Relaxed structures from a DFT study of F at the Σ3 (112)[1-10] symmetric tilt grain boundary in bcc Mo

They can include metastable forms and reference structures, such as a clean host or a free molecule. Learned potentials proposed many of the starting structures, and made any amorphous part.

A periodic cell (1 F and 119 Mo atoms), relaxed in r2SCAN with the first 18 atoms held:
120
Lattice="8.9117 0 0 4.4559 8.186 0 0 0 25.8702" pbc="T T T"
Mo 2.228 0.467 0
Mo 6.684 0.467 0
Mo 2.228 3.196 0
Mo 6.684 3.196 0
Mo 6.684 5.924 0
Mo 11.14 5.924 0
Mo 4.456 2.271 1.358
Mo 8.912 2.271 1.358
Mo 4.456 5 1.358
Mo 8.912 5 1.358
Mo 4.456 7.728 1.358
Mo 8.912 7.728 1.358
Mo 4.456 2.271 24.513
Mo 8.912 2.271 24.513
Mo 4.456 5 24.513
Mo 8.912 5 24.513
Mo 4.456 7.728 24.513
Mo 8.912 7.728 24.513
Mo 2.227 1.366 2.613
Mo 6.684 1.366 2.614
Mo 6.684 4.094 2.613
Mo 11.138 4.094 2.613
Mo 6.684 6.824 2.611
Mo 11.139 6.823 2.61
Mo 4.455 0.437 3.901
Mo 8.909 0.432 3.905
Mo 4.454 3.164 3.901
Mo 8.91 3.166 3.899
Mo 4.454 5.892 3.9
Mo 8.909 5.892 3.902
Mo 2.223 2.254 5.179
Mo 6.682 2.255 5.179
Mo 6.676 4.987 5.18
Mo 11.142 4.988 5.179
Mo 6.681 7.715 5.182
Mo 11.136 7.715 5.183
Mo 4.453 1.342 6.478
Mo 8.909 1.346 6.469
Mo 4.453 4.065 6.479
Mo 8.909 4.062 6.482
Mo 4.454 6.806 6.483
Mo 8.909 6.8 6.465
Mo 6.685 5.887 7.747
Mo 11.133 5.886 7.748
Mo 2.228 0.439 7.766
Mo 6.678 0.439 7.765
Mo 2.22 3.163 7.757
Mo 6.687 3.162 7.758
Mo 4.452 4.975 9.037
Mo 8.907 4.979 9.041
Mo 4.45 7.705 9.046
Mo 8.907 7.699 9.043
Mo 4.451 2.242 9.059
Mo 8.907 2.219 9.079
Mo 2.225 1.322 10.335
Mo 6.674 1.322 10.336
Mo 2.213 4.043 10.319
Mo 6.685 4.043 10.319
Mo 6.68 6.779 10.29
Mo 11.13 6.777 10.289
Mo 4.447 5.88 11.503
Mo 4.448 0.403 11.588
Mo 8.904 3.141 11.576
Mo 4.447 3.188 11.578
Mo 8.904 5.852 11.589
F 4.446 8.087 12.262
Mo 2.253 2.3 12.919
Mo 6.638 2.298 12.92
Mo 6.662 5.005 12.927
Mo 11.138 5.006 12.929
Mo 6.638 7.708 12.893
Mo 11.165 7.709 12.893
Mo 4.446 0.483 14.274
Mo 8.902 0.577 14.277
Mo 4.446 3.202 14.298
Mo 8.902 3.221 14.276
Mo 4.446 5.902 14.332
Mo 8.902 5.974 14.277
Mo 2.205 1.385 15.54
Mo 6.69 1.385 15.539
Mo 6.688 4.114 15.545
Mo 11.12 4.114 15.546
Mo 6.667 6.851 15.515
Mo 11.14 6.851 15.516
Mo 4.45 2.305 16.823
Mo 8.905 2.313 16.83
Mo 4.45 5.034 16.832
Mo 8.906 5.05 16.823
Mo 4.45 7.763 16.809
Mo 8.905 7.772 16.814
Mo 2.222 0.479 18.098
Mo 6.68 0.479 18.099
Mo 2.222 3.21 18.106
Mo 6.679 3.21 18.107
Mo 6.678 5.941 18.104
Mo 11.135 5.941 18.104
Mo 4.451 1.383 19.398
Mo 8.907 1.381 19.396
Mo 4.451 4.112 19.399
Mo 8.907 4.115 19.398
Mo 4.452 6.839 19.399
Mo 8.907 6.843 19.397
Mo 2.222 2.284 20.687
Mo 6.68 2.284 20.687
Mo 6.681 5.014 20.688
Mo 11.135 5.015 20.689
Mo 6.68 7.741 20.689
Mo 11.135 7.741 20.689
Mo 4.453 0.457 21.969
Mo 8.909 0.459 21.97
Mo 4.453 3.186 21.969
Mo 8.909 3.185 21.968
Mo 4.453 5.914 21.969
Mo 8.909 5.913 21.971
Mo 2.227 1.377 23.256
Mo 6.683 1.377 23.257
Mo 6.682 4.105 23.257
Mo 11.139 4.105 23.256
Mo 6.683 6.834 23.256
Mo 11.139 6.834 23.256

A slab (1 F and 120 Mo atoms), relaxed in r2SCAN with the first 18 atoms held:
121
Lattice="8.9117 0 0 4.4559 8.186 0 0 0 37.14" pbc="T T F"
Mo 4.454 2.361 16.59
Mo 8.91 2.361 16.59
Mo 4.454 5.09 16.59
Mo 8.91 5.09 16.59
Mo 4.454 7.818 16.59
Mo 8.91 7.818 16.59
Mo 2.226 0.507 17.919
Mo 6.682 0.507 17.919
Mo 2.226 3.236 17.919
Mo 6.682 3.236 17.919
Mo 6.682 5.965 17.919
Mo 11.138 5.965 17.919
Mo 4.454 2.205 19.281
Mo 8.91 2.205 19.281
Mo 4.454 4.934 19.281
Mo 8.91 4.934 19.281
Mo 4.454 7.663 19.281
Mo 8.91 7.663 19.281
Mo 4.452 0.483 6.511
Mo 8.908 0.483 6.511
Mo 4.452 3.212 6.511
Mo 8.908 3.212 6.511
Mo 4.452 5.94 6.511
Mo 8.908 5.94 6.511
Mo 2.224 1.408 7.585
Mo 6.68 1.407 7.585
Mo 6.68 4.136 7.585
Mo 11.136 4.136 7.585
Mo 6.68 6.865 7.585
Mo 11.136 6.865 7.585
Mo 4.454 2.393 8.878
Mo 8.91 2.393 8.878
Mo 4.454 5.121 8.878
Mo 8.91 5.121 8.878
Mo 4.454 7.85 8.878
Mo 8.91 7.85 8.878
Mo 2.226 0.547 10.157
Mo 6.682 0.547 10.157
Mo 2.226 3.276 10.157
Mo 6.682 3.276 10.157
Mo 6.682 6.005 10.157
Mo 11.138 6.005 10.158
Mo 4.454 1.451 11.486
Mo 8.91 1.451 11.486
Mo 4.454 4.179 11.486
Mo 8.91 4.179 11.486
Mo 4.454 6.908 11.485
Mo 8.91 6.908 11.485
Mo 2.226 2.342 12.752
Mo 6.682 2.342 12.752
Mo 6.682 5.07 12.752
Mo 11.138 5.07 12.752
Mo 6.682 7.799 12.752
Mo 11.138 7.799 12.752
Mo 4.454 0.536 14.034
Mo 8.91 0.536 14.034
Mo 4.454 3.265 14.034
Mo 8.91 3.265 14.034
Mo 4.454 5.994 14.034
Mo 8.91 5.994 14.034
Mo 2.226 1.451 15.311
Mo 6.682 1.451 15.311
Mo 6.682 4.18 15.311
Mo 11.138 4.18 15.311
Mo 6.682 6.909 15.311
Mo 11.138 6.909 15.311
Mo 2.227 1.327 20.533
Mo 6.682 1.325 20.534
Mo 2.226 4.054 20.533
Mo 6.682 4.054 20.534
Mo 6.682 6.784 20.535
Mo 11.138 6.784 20.533
Mo 4.455 0.399 21.832
Mo 8.91 0.399 21.832
Mo 4.455 3.127 21.831
Mo 8.911 3.127 21.831
Mo 4.454 5.854 21.831
Mo 8.912 5.854 21.831
Mo 2.227 2.227 23.106
Mo 6.683 2.228 23.103
Mo 6.683 4.956 23.103
Mo 11.139 4.957 23.103
Mo 6.683 7.681 23.098
Mo 11.139 7.683 23.101
Mo 4.454 1.303 24.396
Mo 8.914 1.303 24.396
Mo 4.456 4.032 24.398
Mo 8.911 4.032 24.399
Mo 4.457 6.761 24.398
Mo 8.911 6.761 24.399
Mo 2.228 0.415 25.671
Mo 6.684 0.408 25.659
Mo 2.228 3.143 25.659
Mo 6.684 3.138 25.659
Mo 6.684 5.868 25.664
Mo 11.14 5.862 25.661
Mo 4.452 2.231 26.991
Mo 8.915 2.23 26.991
Mo 4.45 4.964 26.993
Mo 8.917 4.964 26.993
Mo 4.452 7.687 26.988
Mo 8.915 7.687 26.988
Mo 2.228 1.32 28.234
Mo 6.684 1.353 28.261
Mo 2.228 4.065 28.283
Mo 6.684 4.084 28.258
Mo 6.684 6.812 28.264
Mo 11.139 6.807 28.263
Mo 4.436 3.082 29.535
Mo 8.93 3.083 29.534
Mo 4.44 0.374 29.561
Mo 8.925 0.374 29.561
Mo 4.444 5.815 29.566
Mo 8.922 5.815 29.566
Mo 6.684 2.184 30.621
Mo 6.683 4.858 30.617
Mo 11.14 7.631 30.629
Mo 6.683 7.676 30.642
Mo 2.227 2.151 30.727
Mo 11.14 4.937 30.694
F 2.229 3.567 32.278
